Relaxed point defects in GeAs4Se8 (F-43m)

Each is one defect in a periodic cell, named by the atoms that it adds and removes. Nearby atoms may have rearranged, and its site needn't be the most stable one. Unless it was free, the lattice is the bulk crystal's, which may come from another functional.

One interstitial S atom (As16Ge4SSe32, charge -2), loosely relaxed in r2SCAN+rVV10:
53
Lattice="0 10.9749 0 -10.9749 0 0 0 0 10.9749" pbc="T T T"
Se -7.184 3.754 0.327
As -6.793 1.281 1.116
As -9.678 4.149 1.135
Se -4.27 1.484 1.242
Se -9.457 6.667 1.251
As -1.224 6.733 1.346
As -4.22 9.723 1.341
Se -9.65 1.291 1.36
Se -1.515 4.196 1.364
Se -6.746 9.416 1.354
Se -1.321 9.618 1.378
S -5.864 5.046 1.475
Se -3.768 7.17 1.848
Se -6.862 1.44 4.135
Se -9.52 4.087 4.141
Se -1.281 1.314 4.171
Se -4.014 4.338 4.239
Se -6.616 6.935 4.238
Se -1.269 6.853 4.179
Se -9.632 9.669 4.171
Se -4.102 9.683 4.172
As -1.201 9.742 4.223
As -9.667 1.283 4.254
As -6.506 4.444 4.255
As -4.098 6.864 4.469
Ge -5.513 0.073 5.476
Ge -10.883 5.442 5.485
As -1.259 1.255 6.738
As -9.678 9.693 6.738
Se -9.641 1.307 6.786
Se -6.755 4.193 6.757
Se -1.294 9.651 6.804
Se -4.116 1.365 6.884
Se -1.305 4.121 6.871
As -4.147 4.265 6.92
Se -9.584 6.828 6.893
As -6.683 6.784 6.934
Se -6.828 9.652 6.865
Se -4.134 6.811 7.162
Se -4.214 3.883 9.527
Se -7.054 6.712 9.53
Se -6.831 1.091 9.602
Se -1.431 1.303 9.607
Se -9.85 4.107 9.612
Se -9.631 9.509 9.608
As -4.274 1.146 9.731
As -9.79 6.656 9.737
Se -1.471 6.78 9.748
Se -4.158 9.471 9.743
As -1.488 4.219 9.83
As -6.721 9.464 9.83
Ge -4.8 6.131 10.633
Ge -0.003 10.932 10.933

One interstitial S atom (As16Ge4SSe32), loosely relaxed in r2SCAN+rVV10:
53
Lattice="0 10.9749 0 -10.9749 0 0 0 0 10.9749" pbc="T T T"
S -10.348 1.724 0.414
Se -3.847 1.266 1.211
As -9.779 4.403 1.167
As -1.337 6.792 1.229
As -4.091 9.744 1.239
As -6.561 1.288 1.297
Se -6.888 4.14 1.32
Se -1.363 4.273 1.26
Se -9.694 6.845 1.262
Se -1.299 9.593 1.338
Se -4.134 6.818 1.351
Se -6.648 9.665 1.364
Se -9.042 0.938 1.941
Se -1.253 1.329 4.065
Se -9.674 4.11 4.06
Se -4.22 4.176 4.133
Se -6.826 6.811 4.149
Se -1.423 6.86 4.101
Se -4.12 9.588 4.106
Se -6.876 1.37 4.165
As -6.773 4.249 4.198
As -4.266 6.733 4.206
Se -9.647 9.707 4.34
As -1.209 9.79 4.274
As -9.746 1.319 4.461
Ge -0.025 5.499 5.434
Ge -5.5 10.952 5.456
As -1.327 1.27 6.738
As -4.297 4.222 6.7
As -6.762 6.766 6.72
Se -4.188 1.363 6.847
Se -6.853 4.175 6.778
Se -1.401 4.161 6.81
Se -4.208 6.8 6.757
Se -9.655 6.865 6.847
Se -1.392 9.673 6.794
Se -6.87 9.632 6.862
As -9.742 9.757 6.86
Se -9.773 1.317 7.1
Se -1.687 1.303 9.322
Se -4.149 4.078 9.569
Se -9.679 4.306 9.563
As -1.281 4.37 9.628
As -9.734 6.805 9.616
Se -6.884 6.845 9.597
Se -1.34 6.873 9.598
Se -4.201 9.656 9.612
As -4.292 1.238 9.692
Se -9.627 9.555 9.689
Se -6.908 1.296 9.756
As -6.71 9.747 9.808
Ge -0.322 10.847 10.636
Ge -5.494 5.464 10.93

One interstitial S atom (As16Ge4SSe32, charge +2), loosely relaxed in r2SCAN+rVV10:
53
Lattice="0 10.9749 0 -10.9749 0 0 0 0 10.9749" pbc="T T T"
Ge -5.366 5.407 0.001
As -6.687 1.318 1.129
As -4.108 9.689 1.112
Se -4.105 1.291 1.209
Se -6.778 9.606 1.163
As -9.646 4.226 1.335
Se -9.591 1.34 1.408
Se -6.752 4.052 1.367
Se -1.249 4.139 1.417
As -1.176 6.709 1.354
Se -9.591 6.775 1.413
Se -4.07 6.776 1.424
Se -1.36 9.616 1.351
Se -6.847 1.326 4.023
Se -4.093 9.551 3.985
Se -9.879 9.785 4.134
As -9.88 1.324 4.221
Se -1.42 1.383 4.201
Se -4.013 3.987 4.222
Se -9.524 4.108 4.231
Se -1.314 6.822 4.224
S -6.479 6.414 4.28
As -4.085 6.485 4.253
As -1.528 9.791 4.29
As -6.618 3.894 4.364
Se -7.63 8.503 4.426
Ge -5.372 0.027 5.327
Ge -10.873 5.507 5.565
Se -6.856 9.443 6.445
Se -9.737 1.315 6.817
As -1.272 1.346 6.814
As -3.989 4.075 6.813
As -9.96 9.731 6.798
Se -4.132 1.243 6.864
Se -6.676 3.915 6.916
Se -1.288 4.08 6.921
As -6.557 6.377 6.945
Se -4.04 6.603 6.865
Se -1.454 9.668 6.859
Se -9.619 6.785 7.072
Se -6.755 1.295 9.579
Se -1.374 1.355 9.628
Se -4.019 4.003 9.641
Se -6.771 6.729 9.57
Se -9.619 9.573 9.588
Se -4.118 9.625 9.567
As -4.18 1.203 9.689
As -6.714 9.709 9.724
Se -9.593 4.153 9.757
As -1.187 4.192 9.836
As -9.718 6.679 9.783
Se -1.244 6.773 9.764
Ge -10.937 0.003 10.972

One interstitial S atom (As16Ge4SSe32, charge -1, atomic moments summing to 0.6 μB), loosely relaxed in r2SCAN+rVV10:
53
Lattice="0 10.9749 0 -10.9749 0 0 0 0 10.9749" pbc="T T T"
Se -7.226 3.717 0.354
As -6.834 1.24 1.143
As -9.706 4.112 1.15
Se -4.284 1.473 1.26
Se -1.491 4.211 1.335
Se -9.468 6.66 1.263
As -1.158 6.747 1.324
Se -6.734 9.448 1.331
As -4.2 9.786 1.323
Se -9.655 1.289 1.38
Se -1.313 9.63 1.381
S -5.957 4.962 1.598
Se -3.78 7.162 1.672
Se -6.859 1.425 4.134
Se -9.523 4.089 4.137
Se -4.1 9.64 4.147
Se -1.279 1.315 4.18
Se -1.305 6.849 4.151
Se -9.633 9.67 4.18
As -1.203 9.743 4.22
As -9.68 1.269 4.271
As -6.598 4.346 4.34
Se -4.055 4.271 4.267
Se -6.676 6.888 4.267
As -4.131 6.817 4.424
Ge -5.48 0.059 5.463
Ge -10.888 5.468 5.468
As -1.258 1.257 6.747
As -9.685 9.694 6.747
Se -9.642 1.306 6.797
Se -6.75 4.196 6.814
Se -6.811 9.639 6.85
Se -1.292 9.656 6.811
Se -4.114 1.371 6.884
Se -1.308 4.137 6.853
As -4.12 4.273 6.856
Se -9.573 6.832 6.888
As -6.675 6.818 6.858
Se -4.107 6.837 7.029
Se -6.842 1.111 9.608
Se -1.436 1.33 9.619
Se -4.171 4.026 9.576
Se -9.827 4.102 9.612
Se -6.915 6.763 9.581
Se -9.611 9.507 9.619
As -4.285 1.177 9.741
As -9.761 6.654 9.744
Se -1.363 6.806 9.718
Se -4.137 9.579 9.715
As -1.44 4.226 9.804
As -6.718 9.501 9.802
Ge -4.941 5.997 10.808
Ge -10.974 10.942 10.923

One interstitial S atom (As16Ge4SSe32, charge +1, atomic moments summing to 0.7 μB), relaxed in r2SCAN+rVV10:
53
Lattice="0 10.9749 0 -10.9749 0 0 0 0 10.9749" pbc="T T T"
S -10.339 1.744 0.496
Se -3.914 1.265 1.215
As -9.808 4.417 1.172
As -1.348 6.808 1.225
As -4.098 9.692 1.219
As -6.507 1.255 1.256
Se -6.855 4.074 1.316
Se -1.383 4.291 1.259
Se -4.133 6.818 1.349
Se -9.704 6.859 1.266
Se -6.65 9.637 1.345
Se -1.322 9.635 1.327
Se -8.981 1.023 1.984
Se -1.232 1.341 4.089
Se -6.856 1.367 4.133
Se -9.671 4.103 4.067
Se -4.209 4.194 4.139
Se -1.415 6.869 4.099
Se -4.128 9.594 4.096
As -6.764 4.261 4.2
Se -6.823 6.815 4.153
As -4.257 6.751 4.219
Se -9.66 9.71 4.331
As -1.219 9.78 4.282
As -9.743 1.325 4.51
Ge -0.025 5.5 5.436
Ge -5.51 10.94 5.455
As -1.362 1.269 6.742
As -4.291 4.244 6.702
As -6.766 6.761 6.722
Se -4.193 1.366 6.845
Se -6.851 4.178 6.775
Se -1.407 4.16 6.809
Se -4.21 6.811 6.764
Se -1.408 9.666 6.798
Se -9.659 6.87 6.854
Se -6.886 9.63 6.859
As -9.768 9.722 6.851
Se -9.78 1.322 7.071
Se -1.662 1.33 9.347
As -4.286 1.22 9.635
Se -4.143 4.07 9.567
Se -9.695 4.305 9.57
As -1.3 4.379 9.618
As -9.746 6.802 9.628
Se -6.892 6.828 9.608
Se -1.35 6.88 9.598
Se -4.182 9.632 9.604
Se -6.895 1.27 9.749
Se -9.606 9.578 9.663
As -6.693 9.697 9.789
Ge -0.291 10.864 10.633
Ge -5.492 5.443 10.932
